Relaxed structures from a DFT study of Y on Hf's site in HfSiO4 (I41/amd)

They can include metastable forms and reference structures, such as a clean host or a free molecule. Learned potentials proposed many of the starting structures, and made any amorphous part.

A periodic cell (Hf29O120Si30Y, net moment 1 μB), relaxed in HSE06:
180
Lattice="9.8859 3.2953 8.9375 3.2953 -9.8859 -8.9375 -3.2953 9.8859 -8.9375" pbc="T T T"
O -0.016 1.206 -15.984
O 1.208 -3.294 -14.486
O 1.203 0.002 -13.845
Hf 3.29 -0.018 -13.455
Si 0.011 3.274 -13.402
O 3.302 -2.085 -13.044
O 3.342 2.068 -12.993
O -0.001 2.068 -12.317
O 0.042 4.48 -12.308
Si 3.297 -3.289 -11.951
Si 3.365 3.283 -11.937
O 2.059 -0.054 -11.572
O 4.499 0.006 -11.534
O -2.084 6.577 -11.488
O 2.043 -3.258 -10.94
O 4.549 -3.265 -10.938
O 2.126 3.217 -10.84
O 4.544 3.38 -10.845
Si 3.259 0.049 -10.519
Si 3.3 -6.637 -10.431
Hf -0.036 3.277 -10.422
Hf 6.613 3.304 -10.43
O 6.577 -1.197 -10.015
O 0.017 1.21 -10.006
O 6.556 1.222 -10.011
O 0.013 5.365 -10.009
O 3.089 1.464 -9.679
O 3.298 -7.867 -9.378
O 3.286 5.415 -9.35
O 3.299 -5.469 -9.332
O 3.312 -0.947 -9.278
Y 3.296 -3.281 -8.947
Si 0.014 -0.004 -8.929
Si 6.562 0.01 -8.932
Hf 3.323 3.416 -8.906
Si 0.003 6.581 -8.933
O 1.116 -3.284 -8.546
O 5.475 -3.281 -8.543
O 1.224 3.322 -8.533
O 5.377 3.3 -8.516
O 7.799 3.289 -8.527
O 5.387 -6.595 -7.854
O 7.782 -0.003 -7.863
O -1.214 6.578 -7.864
O 1.217 6.584 -7.86
O 1.223 0.015 -7.839
O 5.348 0.049 -7.849
Hf 3.295 -6.589 -7.458
Si 0.014 3.293 -7.453
Si 6.639 -3.29 -7.442
Si 6.596 3.297 -7.444
Hf 3.297 6.628 -7.428
Hf 3.285 -0.067 -7.322
O 3.303 2.07 -7.094
O 9.871 2.074 -7.036
O 3.304 4.511 -7.022
O 3.302 -4.564 -6.942
O 3.293 -2.061 -6.914
O 6.608 -4.501 -6.358
O 6.6 -2.076 -6.361
O 0.006 2.079 -6.379
O 6.598 2.085 -6.371
O 0.005 4.503 -6.38
O 6.584 4.509 -6.372
O -0.001 8.671 -6.396
Hf 6.588 -6.586 -5.97
Hf 6.6 0.006 -5.951
Si 3.299 3.266 -5.975
Si 9.872 3.295 -5.97
Hf -0.002 6.581 -5.965
Hf 6.597 6.595 -5.956
Si 3.298 -3.333 -5.916
O 8.671 -0.009 -5.556
O 4.511 6.6 -5.552
O 4.523 -6.634 -5.531
O 2.078 0.012 -5.499
O 4.51 0.011 -5.501
O 2.09 6.596 -5.547
O 8.671 6.571 -5.521
O 8.68 -3.303 -4.883
O 2.086 3.262 -4.904
O 4.508 3.257 -4.9
O 8.662 3.3 -4.888
O 2.08 9.886 -4.886
O 2.083 -3.322 -4.841
O 4.514 -3.31 -4.843
Hf 6.595 -3.286 -4.464
Si 9.881 -0.004 -4.473
Hf 0.002 3.292 -4.472
Hf 6.584 3.297 -4.472
Si 3.302 6.593 -4.468
Si 3.295 -0.002 -4.426
O -0.009 1.203 -4.056
O 6.599 1.216 -4.057
O 0.004 5.371 -4.081
O 6.576 5.375 -4.054
O 6.588 7.801 -4.051
O 6.569 -5.379 -4.042
O 6.596 -1.208 -4.05
O 9.908 -5.373 -3.396
O 3.296 -1.222 -3.371
O 9.871 -1.219 -3.403
O 3.294 1.212 -3.365
O 9.847 1.217 -3.411
O 3.314 5.368 -3.411
O 3.324 7.812 -3.401
Hf 3.295 -3.305 -2.963
Hf 9.897 -3.29 -2.979
Si 0.005 -0.011 -2.98
Si 6.594 0.007 -2.976
Hf 3.291 3.299 -2.98
Hf 9.86 3.279 -2.994
Si 6.579 6.588 -2.979
Hf 3.296 9.885 -2.984
O 5.381 -3.282 -2.553
O 7.807 -3.286 -2.563
O 11.974 -3.313 -2.574
O 1.214 3.276 -2.58
O 5.372 3.297 -2.571
O 7.794 3.302 -2.567
O 5.374 9.887 -2.563
O 1.217 -0.021 -1.909
O 5.374 0.007 -1.91
O 7.801 0.01 -1.899
O 5.377 6.591 -1.897
O 7.803 6.586 -1.91
Si 6.596 -3.256 -1.492
Hf 3.292 -0.001 -1.479
Hf 9.893 0.002 -1.485
Si 6.582 3.302 -1.492
Hf 3.286 6.597 -1.483
Si 6.585 9.877 -1.486
O 9.896 -4.506 -1.071
O 3.296 -2.092 -1.066
O 9.883 -2.084 -1.079
O 3.292 2.084 -1.069
O 9.887 2.091 -1.08
O 3.299 4.507 -1.085
O 6.591 -2.06 -0.407
O 6.579 2.094 -0.416
O 6.596 4.512 -0.416
O 6.588 8.665 -0.411
O 6.582 11.085 -0.409
Si 9.888 -3.291 0.002
Hf 6.578 0.019 -0.006
Si 3.295 3.302 -0.002
Hf 6.597 6.589 0.004
Hf 6.588 13.165 0
O 2.075 -0.005 0.409
O 4.499 0.006 0.405
O 8.607 0.008 0.439
O 4.572 6.592 0.442
O 8.687 6.58 0.407
O 8.666 -3.293 1.07
O 11.091 -3.301 1.088
O 4.51 3.309 1.074
O 8.68 3.288 1.076
Si 3.289 0.003 1.477
Si 9.836 0.004 1.492
Hf 6.591 3.302 1.487
Hf 6.584 9.879 1.488
O 6.575 -1.201 1.91
O 6.569 1.228 1.907
O 6.615 5.375 1.909
O 6.608 7.803 1.909
O 9.864 -1.209 2.573
O 3.296 1.212 2.555
O 9.876 1.213 2.576
Si 6.586 0.015 2.98
Hf 9.872 3.292 2.987
Si 6.6 6.589 2.982
O 5.375 3.312 3.397
O 7.801 3.289 3.39
O 7.799 0.016 4.054
O 7.811 6.592 4.056
Hf 9.885 -0.004 4.472
Si 6.591 3.3 4.468
O 9.887 2.074 4.882
O 6.583 2.087 5.544
O 8.676 3.271 7.029

A periodic cell (Hf29O120Si30Y, charge -1), relaxed in HSE06:
180
Lattice="9.8859 3.2953 8.9375 3.2953 -9.8859 -8.9375 -3.2953 9.8859 -8.9375" pbc="T T T"
O -0.002 1.207 -15.974
O 1.209 -3.295 -14.482
O 1.21 -0.001 -13.822
Hf 3.292 0.001 -13.406
Si 0 3.289 -13.406
O 3.294 -2.079 -13.023
O 3.303 2.09 -12.99
O 0.003 2.08 -12.323
O -0.001 4.504 -12.331
Si 3.295 -3.296 -11.943
Hf 0 -0.003 -11.917
Si 3.298 3.306 -11.918
O 2.083 0.025 -11.511
O 4.505 0.022 -11.51
O -2.084 6.587 -11.494
O 2.035 -3.295 -10.943
O 4.555 -3.296 -10.943
O 2.083 3.319 -10.847
O 4.514 3.321 -10.847
Si 3.296 -6.649 -10.428
Si 3.294 0.058 -10.428
Hf 0.007 3.294 -10.431
Hf 6.59 3.295 -10.428
O 6.6 -1.205 -10.021
O 0.004 1.216 -10.009
O 6.585 1.216 -10.012
O -0.001 5.377 -10.012
O 3.294 -7.88 -9.377
O 3.296 1.288 -9.377
O 3.297 -5.487 -9.327
O 3.293 -1.104 -9.326
O 3.3 5.391 -9.347
Y 3.295 -3.296 -8.937
Si -0.001 0 -8.937
Si 6.59 0 -8.939
Hf 3.299 3.315 -8.933
Si 0 6.59 -8.937
O 1.104 -3.298 -8.549
O 5.486 -3.293 -8.549
O 1.219 3.3 -8.524
O 5.38 3.303 -8.523
O 7.801 3.287 -8.523
O 5.386 -6.6 -7.854
O 1.204 0.009 -7.854
O 5.386 0.01 -7.854
O 7.806 -0.005 -7.867
O -1.214 6.591 -7.863
O 1.213 6.59 -7.863
Hf 3.295 -6.583 -7.452
Hf 3.295 -0.008 -7.451
Si 6.649 -3.295 -7.447
Si 0.008 3.292 -7.449
Si 6.59 3.295 -7.447
Hf 3.296 6.598 -7.444
O 3.297 2.088 -7.036
O 9.882 2.075 -7.026
O 3.299 4.515 -7.026
O 3.294 -4.556 -6.932
O 3.295 -2.035 -6.932
O 6.612 -4.506 -6.365
O 6.616 -2.083 -6.364
O 0 2.082 -6.371
O 6.596 2.083 -6.371
O 0.003 4.507 -6.381
O 6.585 4.507 -6.371
O -0.004 8.674 -6.381
Hf 6.588 -6.587 -5.956
Hf 0.002 -0.004 -5.956
Hf 6.588 -0.001 -5.958
Si 3.298 3.294 -5.959
Si 9.883 3.296 -5.959
Hf 0 6.59 -5.96
Hf 6.593 6.591 -5.958
Si 3.295 -3.296 -5.932
O 8.671 -0.003 -5.553
O 4.51 6.594 -5.553
O 4.515 -6.616 -5.532
O 2.075 0.025 -5.532
O 4.516 0.026 -5.531
O 2.086 6.59 -5.544
O 8.665 6.564 -5.531
O 2.078 -3.296 -4.852
O 4.512 -3.295 -4.852
O 8.681 -3.303 -4.885
O 2.085 3.296 -4.884
O 4.511 3.288 -4.883
O 8.67 3.303 -4.883
O 2.076 9.885 -4.879
Hf 6.591 -3.293 -4.469
Si 3.295 0.006 -4.468
Si 9.879 0 -4.469
Hf 0.003 3.294 -4.469
Hf 6.59 3.295 -4.469
Si 3.302 6.591 -4.469
O 6.59 -5.372 -4.059
O 6.59 -1.21 -4.053
O -0.008 1.204 -4.052
O 6.598 1.215 -4.054
O 0 5.373 -4.085
O 6.583 5.375 -4.054
O 6.591 7.8 -4.053
O 9.891 -5.378 -3.394
O 3.295 -1.209 -3.393
O 9.86 -1.22 -3.405
O 3.292 1.214 -3.385
O 9.859 1.22 -3.407
O 3.322 5.37 -3.407
O 3.32 7.81 -3.405
Hf 3.295 -3.296 -2.977
Hf 9.89 -3.293 -2.981
Si 6.591 0.003 -2.979
Hf 3.294 3.298 -2.979
Si 6.59 6.587 -2.979
Hf 3.291 9.883 -2.981
O 5.378 -3.292 -2.556
O 7.803 -3.296 -2.566
O 11.971 -3.318 -2.572
O 1.212 3.269 -2.574
O 5.379 3.289 -2.566
O 7.802 3.301 -2.566
O 5.377 9.886 -2.566
O 1.212 -0.024 -1.91
O 5.37 0.004 -1.911
O 7.798 0.002 -1.901
O 5.383 6.588 -1.901
O 7.81 6.586 -1.911
Si 6.593 -3.287 -1.488
Hf 3.287 0 -1.493
Hf 9.893 -0.001 -1.486
Si 6.59 3.295 -1.491
Hf 3.287 6.591 -1.486
Si 6.588 9.877 -1.488
O 9.891 -4.512 -1.074
O 3.295 -2.082 -1.074
O 9.876 -2.091 -1.084
O 3.291 2.079 -1.071
O 9.875 2.09 -1.083
O 3.305 4.5 -1.083
O 6.585 -2.076 -0.414
O 6.583 2.084 -0.415
O 6.598 4.506 -0.415
O 6.596 8.666 -0.414
O 6.586 11.085 -0.409
Si 9.886 -3.296 -0.001
Hf 6.57 0.004 -0.005
Si 3.296 3.295 0.001
Hf 6.61 6.586 -0.005
Hf 6.586 13.161 0.005
O 2.075 -0.006 0.414
O 4.494 0.005 0.409
O 8.597 0.001 0.44
O 4.584 6.589 0.44
O 8.686 6.585 0.409
O 8.67 -3.291 1.071
O 11.09 -3.306 1.083
O 4.511 3.3 1.074
O 8.67 3.29 1.074
Si 3.287 0.002 1.488
Si 9.828 -0.001 1.49
Hf 6.59 3.295 1.491
Hf 6.59 9.878 1.493
O 6.566 -1.212 1.91
O 6.564 1.218 1.909
O 6.617 5.372 1.909
O 6.615 7.802 1.91
O 9.861 -1.213 2.573
O 3.295 1.213 2.566
O 9.864 1.21 2.572
Si 6.579 0.003 2.98
Si 6.601 6.587 2.98
O 5.378 3.301 3.394
O 7.803 3.289 3.394
O 7.795 0.007 4.052
O 7.81 6.59 4.058
Hf 9.885 -0.003 4.469
Si 6.59 3.295 4.469
O 9.886 2.076 4.879
O 6.585 2.082 5.544
Si 9.882 3.284 5.957
O 8.667 3.269 7.028

A periodic cell (Hf29O120Si30Y, net moment 1 μB), relaxed in DD-r2SCAN (26.9% exact exchange):
180
Lattice="9.8282 3.2761 8.9057 3.2761 -9.8282 -8.9057 -3.2761 9.8282 -8.9057" pbc="T T T"
O -0.019 1.198 -15.923
O 1.201 -3.274 -14.429
O 1.195 0.001 -13.798
Hf 3.269 -0.014 -13.412
Si 0.007 3.256 -13.355
O 3.28 -2.07 -12.993
O 3.308 2.056 -12.936
O 0.002 2.054 -12.277
O 0.032 4.458 -12.273
Si 3.277 -3.27 -11.909
Si 3.317 3.269 -11.885
O 2.044 -0.056 -11.522
O 4.476 -0.009 -11.492
O -2.071 6.54 -11.442
O 2.029 -3.235 -10.904
O 4.524 -3.243 -10.903
O 2.105 3.209 -10.792
O 4.506 3.35 -10.807
Si 3.245 0.006 -10.489
Si 3.278 -6.602 -10.394
Hf -0.018 3.261 -10.387
Hf 6.566 3.283 -10.393
O 6.538 -1.193 -9.974
O 0.02 1.204 -9.965
O 6.512 1.214 -9.972
O 0.012 5.333 -9.968
O 3.086 1.419 -9.628
O 3.276 -7.826 -9.348
O 3.279 -5.44 -9.303
O 3.268 5.391 -9.317
O 3.297 -0.954 -9.239
Y 3.277 -3.269 -8.912
Si 0.014 -0.004 -8.896
Si 6.521 0.009 -8.899
Hf 3.293 3.408 -8.882
Si 0.001 6.543 -8.9
O 1.108 -3.265 -8.511
O 5.444 -3.263 -8.509
O 1.22 3.298 -8.49
O 5.337 3.279 -8.484
O 7.749 3.268 -8.494
O 5.352 -6.557 -7.828
O 1.219 0.014 -7.815
O 7.736 -0.004 -7.838
O 5.311 0.05 -7.824
O -1.21 6.54 -7.838
O 1.21 6.546 -7.834
Hf 3.275 -6.555 -7.431
Si 6.602 -3.271 -7.415
Si 0.011 3.272 -7.424
Si 6.551 3.276 -7.419
Hf 3.276 6.591 -7.4
Hf 3.264 -0.072 -7.283
O 3.281 2.054 -7.072
O 9.81 2.058 -7.005
O 3.282 4.487 -6.996
O 3.28 -4.544 -6.911
O 3.273 -2.054 -6.881
O 0.002 2.063 -6.358
O 6.556 2.07 -6.353
O 0.002 4.477 -6.359
O 6.54 4.483 -6.354
O -0.004 8.62 -6.376
O 6.57 -4.476 -6.34
O 6.56 -2.062 -6.342
Si 3.276 3.244 -5.958
Hf 6.547 -6.545 -5.944
Si 3.277 -3.319 -5.892
Hf 6.561 0.005 -5.928
Si 9.811 3.273 -5.947
Hf -0.004 6.543 -5.943
Hf 6.557 6.555 -5.935
O 4.494 -6.595 -5.508
O 2.062 0.011 -5.471
O 4.482 0.011 -5.473
O 8.617 -0.01 -5.531
O 8.616 6.527 -5.499
O 2.074 6.558 -5.521
O 4.484 6.561 -5.529
O 8.626 -3.284 -4.87
O 2.07 3.241 -4.893
O 4.479 3.235 -4.889
O 8.607 3.281 -4.874
O 2.065 9.831 -4.873
O 2.067 -3.304 -4.826
O 4.488 -3.293 -4.828
Si 9.822 -0.004 -4.455
Hf 0 3.271 -4.455
Hf 6.541 3.278 -4.457
Si 3.282 6.554 -4.451
Hf 6.555 -3.27 -4.448
Si 3.274 -0.004 -4.405
O 0.002 5.338 -4.061
O 6.53 -5.346 -4.027
O 6.555 -1.203 -4.03
O -0.012 1.196 -4.035
O 6.559 1.211 -4.038
O 6.536 5.341 -4.036
O 6.549 7.756 -4.032
O 9.843 -5.342 -3.386
O 3.275 -1.219 -3.36
O 9.812 -1.213 -3.393
O 3.271 1.206 -3.354
O 9.787 1.212 -3.402
O 3.294 5.334 -3.403
O 3.306 7.767 -3.393
Hf 3.275 -3.289 -2.95
Hf 9.837 -3.271 -2.968
Si 6.553 0.007 -2.965
Hf 3.27 3.279 -2.97
Hf 9.797 3.261 -2.982
Si 6.544 6.548 -2.968
Hf 3.281 9.826 -2.974
O 11.9 -3.296 -2.56
O 1.206 3.254 -2.568
O 5.337 3.277 -2.559
O 7.747 3.283 -2.553
O 5.346 -3.261 -2.538
O 7.762 -3.266 -2.55
O 5.34 9.828 -2.549
O 1.208 -0.024 -1.905
O 5.338 0.008 -1.907
O 7.755 0.01 -1.895
O 7.763 6.546 -1.908
O 5.346 6.552 -1.894
Si 6.556 -3.231 -1.486
Hf 3.269 -0.001 -1.471
Hf 9.832 0.001 -1.479
Si 6.54 3.284 -1.487
Hf 3.27 6.558 -1.477
Si 6.546 9.818 -1.48
O 9.832 -4.483 -1.063
O 3.275 -2.076 -1.056
O 9.823 -2.071 -1.072
O 3.27 2.07 -1.06
O 9.827 2.077 -1.071
O 3.278 4.482 -1.077
O 6.55 -2.042 -0.409
O 6.538 2.08 -0.418
O 6.556 4.487 -0.418
O 6.549 8.613 -0.412
O 6.541 11.021 -0.41
Si 9.828 -3.272 0.002
Hf 6.536 0.021 -0.005
Si 3.274 3.283 0
Hf 6.564 6.55 0.002
Hf 6.545 13.085 0.001
O 2.058 -0.005 0.413
O 4.472 0.008 0.409
O 8.553 0.008 0.442
O 8.637 6.541 0.408
O 4.549 6.554 0.445
O 8.612 -3.272 1.063
O 11.025 -3.284 1.08
O 4.484 3.29 1.067
O 8.628 3.269 1.07
Si 3.267 0.004 1.473
Si 9.776 0.003 1.488
Hf 6.55 3.284 1.482
Hf 6.544 9.819 1.483
O 6.534 -1.194 1.908
O 6.53 1.223 1.905
O 6.578 5.341 1.906
O 6.571 7.758 1.907
O 3.275 1.207 2.544
O 9.805 -1.205 2.561
O 9.818 1.207 2.564
Si 6.546 0.017 2.969
Hf 9.811 3.272 2.979
Si 6.561 6.55 2.972
O 5.339 3.29 3.389
O 7.754 3.269 3.385
O 7.754 0.016 4.036
O 7.766 6.552 4.04
Hf 9.827 -0.006 4.457
Si 6.548 3.279 4.453
O 9.826 2.059 4.87
O 6.539 2.072 5.522
Si 9.828 3.264 5.938
O 8.618 3.25 7.001

A periodic cell (Hf29O120Si30Y, charge -1), relaxed in DD-r2SCAN (26.9% exact exchange):
180
Lattice="9.8282 3.2761 8.9057 3.2761 -9.8282 -8.9057 -3.2761 9.8282 -8.9057" pbc="T T T"
O -0.002 1.201 -15.913
O 1.203 -3.276 -14.425
O 1.204 -0.001 -13.777
Hf 3.272 0.001 -13.358
Si 0 3.269 -13.358
O 3.275 -2.065 -12.972
O 3.283 2.077 -12.939
O 0.003 2.067 -12.282
O -0.001 4.48 -12.291
Si 3.276 -3.276 -11.901
Hf 0 -0.003 -11.874
Si 3.279 3.287 -11.875
O 2.069 0.025 -11.466
O 4.48 0.022 -11.464
O -2.07 6.549 -11.448
O 2.021 -3.276 -10.909
O 4.531 -3.277 -10.909
O 2.069 3.3 -10.812
O 4.489 3.303 -10.812
Si 3.277 -6.611 -10.391
Si 3.275 0.058 -10.391
Hf 0.007 3.275 -10.393
Hf 6.552 3.276 -10.391
O 6.562 -1.199 -9.981
O 0.004 1.21 -9.968
O 6.546 1.21 -9.971
O -0.001 5.344 -9.972
O 3.274 -7.835 -9.348
O 3.278 -5.455 -9.296
O 3.273 -1.098 -9.296
O 3.277 1.283 -9.348
O 3.281 5.359 -9.317
Y 3.276 -3.276 -8.905
Si 6.551 0 -8.906
Hf 3.28 3.297 -8.9
Si 0 6.552 -8.905
O 1.097 -3.279 -8.514
O 5.454 -3.274 -8.514
O 1.214 3.281 -8.489
O 5.347 3.284 -8.488
O 7.757 3.268 -8.488
O 5.352 -6.562 -7.829
O 1.199 0.01 -7.829
O 5.352 0.011 -7.83
O 7.762 -0.005 -7.842
O -1.208 6.552 -7.839
O 1.207 6.552 -7.839
Hf 3.276 -6.546 -7.425
Si 6.61 -3.275 -7.42
Hf 3.275 -0.007 -7.425
Si 0.008 3.273 -7.422
Si 6.552 3.276 -7.42
Hf 3.276 6.56 -7.417
O 3.278 2.074 -7.007
O 9.824 2.061 -6.997
O 3.28 4.491 -6.997
O 3.275 -4.531 -6.902
O 3.276 -2.021 -6.902
O 0 2.068 -6.352
O 6.558 2.07 -6.352
O 0.003 4.483 -6.362
O 6.546 4.482 -6.352
O -0.004 8.621 -6.362
O 6.574 -4.481 -6.346
O 6.577 -2.069 -6.345
Hf 6.549 -6.548 -5.935
Si 3.276 -3.276 -5.91
Hf 0.002 -0.004 -5.935
Hf 6.549 -0.001 -5.937
Si 3.279 3.275 -5.937
Si 9.825 3.277 -5.937
Hf 0 6.552 -5.939
Hf 6.554 6.553 -5.937
O 4.49 -6.578 -5.508
O 2.061 0.026 -5.508
O 4.491 0.028 -5.507
O 8.618 -0.003 -5.528
O 8.613 6.524 -5.507
O 2.072 6.552 -5.519
O 4.485 6.555 -5.528
O 8.629 -3.284 -4.872
O 2.071 3.277 -4.871
O 4.486 3.268 -4.87
O 8.618 3.284 -4.87
O 2.062 9.828 -4.865
O 2.064 -3.277 -4.839
O 4.487 -3.276 -4.839
Hf 6.553 -3.273 -4.452
Si 3.275 0.007 -4.452
Si 9.821 0 -4.453
Hf 0.003 3.275 -4.453
Hf 6.552 3.276 -4.452
Si 3.282 6.552 -4.453
O 0 5.34 -4.066
O 6.552 -5.338 -4.04
O 6.551 -1.205 -4.034
O -0.008 1.199 -4.033
O 6.56 1.21 -4.035
O 6.544 5.342 -4.035
O 6.552 7.756 -4.034
O 9.834 -5.345 -3.385
O 3.276 -1.204 -3.385
O 9.802 -1.215 -3.397
O 3.272 1.209 -3.376
O 9.8 1.215 -3.398
O 3.303 5.337 -3.398
O 3.301 7.766 -3.397
Hf 3.276 -3.276 -2.966
Hf 9.832 -3.273 -2.97
Si 6.552 0.003 -2.968
Hf 3.275 3.279 -2.968
Si 6.551 6.549 -2.968
Hf 3.272 9.825 -2.97
O 7.759 -3.276 -2.553
O 11.899 -3.298 -2.559
O 1.206 3.251 -2.56
O 5.345 3.27 -2.552
O 7.758 3.282 -2.552
O 5.344 9.828 -2.553
O 5.345 -3.273 -2.543
O 1.206 -0.025 -1.906
O 5.337 0.004 -1.908
O 7.753 0.002 -1.897
O 5.35 6.55 -1.897
O 7.766 6.548 -1.908
Si 6.554 -3.268 -1.483
Hf 3.268 0.001 -1.488
Hf 9.834 0 -1.48
Si 6.552 3.276 -1.485
Hf 3.269 6.552 -1.48
Si 6.549 9.819 -1.483
O 9.833 -4.487 -1.066
O 3.276 -2.068 -1.066
O 9.818 -2.077 -1.076
O 3.271 2.066 -1.063
O 9.817 2.077 -1.075
O 3.286 4.475 -1.075
O 6.546 -2.062 -0.416
O 6.544 2.071 -0.417
O 6.559 4.481 -0.417
O 6.557 8.613 -0.416
O 6.547 11.021 -0.411
Si 9.828 -3.277 -0.001
Hf 6.531 0.004 -0.005
Si 3.276 3.276 0.001
Si 9.827 3.276 0.001
Hf 6.573 6.548 -0.005
Hf 6.548 13.083 0.006
O 2.061 -0.006 0.417
O 4.469 0.005 0.412
O 8.545 0.001 0.443
O 8.634 6.547 0.412
O 4.559 6.551 0.443
O 8.617 -3.272 1.063
O 11.027 -3.287 1.076
O 4.486 3.282 1.067
O 8.617 3.27 1.066
Si 3.267 0.003 1.484
Si 9.77 -0.001 1.486
Hf 6.552 3.276 1.486
Hf 6.551 9.82 1.488
O 6.527 -1.207 1.907
O 6.525 1.213 1.907
O 6.578 5.339 1.907
O 6.576 7.758 1.907
O 9.803 -1.207 2.561
O 3.275 1.207 2.554
O 9.806 1.205 2.56
Si 6.54 0.003 2.97
Si 6.563 6.549 2.97
O 5.344 3.282 3.386
O 7.759 3.27 3.386
O 7.751 0.008 4.034
O 7.766 6.552 4.041
Hf 9.827 -0.003 4.454
Si 6.552 3.276 4.453
O 9.828 2.062 4.866
O 6.546 2.069 5.52
Si 9.824 3.265 5.937
O 8.615 3.249 7

A periodic cell (Hf29O120Si30Y, charge -1), relaxed in r2SCAN:
180
Lattice="9.8719 3.2906 8.956 3.2906 -9.8719 -8.956 -3.2906 9.8719 -8.956" pbc="T T T"
O -0.003 1.209 -16.005
O 1.211 -3.29 -14.508
O 1.211 0 -13.853
Hf 3.287 0.001 -13.434
Si 0 3.284 -13.433
O 3.289 -2.072 -13.046
O 3.298 2.084 -13.014
O -0.001 4.502 -12.359
O 0.003 2.074 -12.349
Si 3.29 -3.291 -11.968
Hf 0 -0.003 -11.941
Si 3.293 3.302 -11.942
O 2.076 0.024 -11.533
O 4.502 0.021 -11.531
O -2.077 6.578 -11.515
O 2.028 -3.29 -10.967
O 4.552 -3.291 -10.967
O 2.076 3.316 -10.871
O 4.511 3.318 -10.871
Hf 0.007 3.29 -10.452
Si 3.291 -6.641 -10.45
Si 3.289 0.059 -10.45
Hf 6.581 3.291 -10.45
O 6.591 -1.207 -10.04
O 0.005 1.218 -10.026
O 6.574 1.218 -10.03
O -0.001 5.366 -10.03
O 3.289 -7.873 -9.4
O 3.291 1.292 -9.4
O 3.295 5.381 -9.368
O 3.293 -5.478 -9.347
O 3.288 -1.103 -9.347
Y 3.29 -3.291 -8.956
Si -0.001 -0.001 -8.955
Si 6.58 0 -8.957
Hf 3.294 3.312 -8.95
Si 0 6.581 -8.956
O 1.103 -3.293 -8.564
O 5.477 -3.288 -8.564
O 1.222 3.296 -8.539
O 5.368 3.299 -8.538
O 7.793 3.282 -8.538
O 5.374 -6.591 -7.871
O 1.206 0.01 -7.871
O 5.374 0.011 -7.872
O 7.799 -0.005 -7.885
O -1.216 6.582 -7.881
O 1.215 6.581 -7.881
Hf 3.29 -6.574 -7.467
Si 6.64 -3.29 -7.462
Hf 3.29 -0.007 -7.467
Si 0.008 3.288 -7.464
Si 6.581 3.29 -7.462
Hf 3.291 6.589 -7.459
O 3.292 2.081 -7.049
O 9.867 2.068 -7.038
O 3.294 4.513 -7.038
O 3.29 -4.553 -6.944
O 3.291 -2.029 -6.944
O 6.602 -4.503 -6.38
O 6.605 -2.076 -6.379
O 0 2.075 -6.386
O 6.587 2.077 -6.386
O 0.003 4.505 -6.396
O 6.575 4.504 -6.386
O -0.004 8.658 -6.396
Hf 6.578 -6.577 -5.968
Hf 0.002 -0.004 -5.968
Hf 6.578 -0.001 -5.97
Si 3.293 3.289 -5.971
Si 9.868 3.292 -5.971
Hf 0 6.581 -5.972
Hf 6.583 6.582 -5.97
Si 3.29 -3.291 -5.943
O 8.655 -0.003 -5.562
O 2.079 6.58 -5.552
O 4.507 6.584 -5.562
O 4.512 -6.607 -5.541
O 2.068 0.026 -5.541
O 4.513 0.028 -5.54
O 8.649 6.553 -5.54
O 2.071 -3.291 -4.865
O 4.509 -3.29 -4.865
O 8.665 -3.298 -4.898
O 2.078 3.291 -4.896
O 4.508 3.282 -4.895
O 8.654 3.299 -4.895
O 2.069 9.872 -4.89
Hf 6.582 -3.287 -4.477
Si 3.29 0.007 -4.477
Si 9.865 0 -4.478
Hf 0.003 3.289 -4.478
Hf 6.581 3.291 -4.478
Si 3.297 6.581 -4.478
O 6.581 -5.36 -4.065
O 6.581 -1.212 -4.059
O -0.008 1.207 -4.058
O 6.589 1.218 -4.06
O 0 5.362 -4.09
O 6.572 5.363 -4.06
O 6.581 7.793 -4.059
O 9.877 -5.367 -3.403
O 3.291 -1.211 -3.403
O 9.846 -1.222 -3.414
O 3.287 1.217 -3.393
O 9.844 1.222 -3.415
O 3.318 5.359 -3.415
O 3.316 7.803 -3.414
Hf 3.29 -3.291 -2.983
Hf 9.875 -3.288 -2.987
Si 6.582 0.003 -2.984
Hf 3.29 3.293 -2.985
Si 6.58 6.578 -2.984
Hf 3.286 9.869 -2.987
O 5.367 -3.287 -2.559
O 7.796 -3.291 -2.569
O 11.95 -3.312 -2.575
O 1.214 3.266 -2.577
O 5.367 3.284 -2.569
O 7.795 3.297 -2.569
O 5.366 9.872 -2.569
O 1.214 -0.025 -1.915
O 5.359 0.004 -1.917
O 7.79 0.002 -1.906
O 5.371 6.579 -1.906
O 7.803 6.577 -1.917
Si 6.583 -3.282 -1.491
Hf 3.282 0.001 -1.496
Hf 9.878 0 -1.488
Si 6.581 3.29 -1.493
Hf 3.283 6.581 -1.488
Si 6.578 9.863 -1.491
O 9.878 -4.509 -1.074
O 3.291 -2.076 -1.074
O 9.861 -2.084 -1.084
O 3.285 2.073 -1.07
O 9.861 2.084 -1.083
O 3.301 4.497 -1.083
O 6.575 -2.068 -0.417
O 6.573 2.078 -0.418
O 6.589 4.503 -0.418
O 6.586 8.649 -0.417
O 6.576 11.072 -0.412
Si 9.872 -3.291 -0.001
Hf 6.559 0.004 -0.005
Si 3.29 3.291 0.001
Hf 6.602 6.577 -0.005
Hf 6.577 13.141 0.006
O 2.068 -0.006 0.418
O 4.491 0.005 0.413
O 8.579 0.001 0.445
O 4.582 6.58 0.444
O 8.671 6.576 0.413
O 8.654 -3.286 1.071
O 11.078 -3.301 1.084
O 4.508 3.297 1.075
O 8.654 3.284 1.075
Si 3.281 0.002 1.492
Si 9.812 -0.001 1.495
Hf 6.581 3.29 1.495
Hf 6.58 9.864 1.497
O 6.555 -1.214 1.916
O 6.553 1.22 1.916
O 6.608 5.36 1.916
O 6.606 7.795 1.916
O 9.847 -1.215 2.577
O 3.29 1.215 2.57
O 9.85 1.212 2.576
Si 6.569 0.003 2.987
Si 6.592 6.578 2.987
O 5.366 3.297 3.404
O 7.796 3.284 3.404
O 7.788 0.008 4.058
O 7.802 6.581 4.066
Hf 9.87 -0.003 4.479
Si 6.581 3.29 4.478
O 9.872 2.069 4.891
O 6.575 2.076 5.553
Si 9.868 3.279 5.97
O 8.651 3.263 7.041
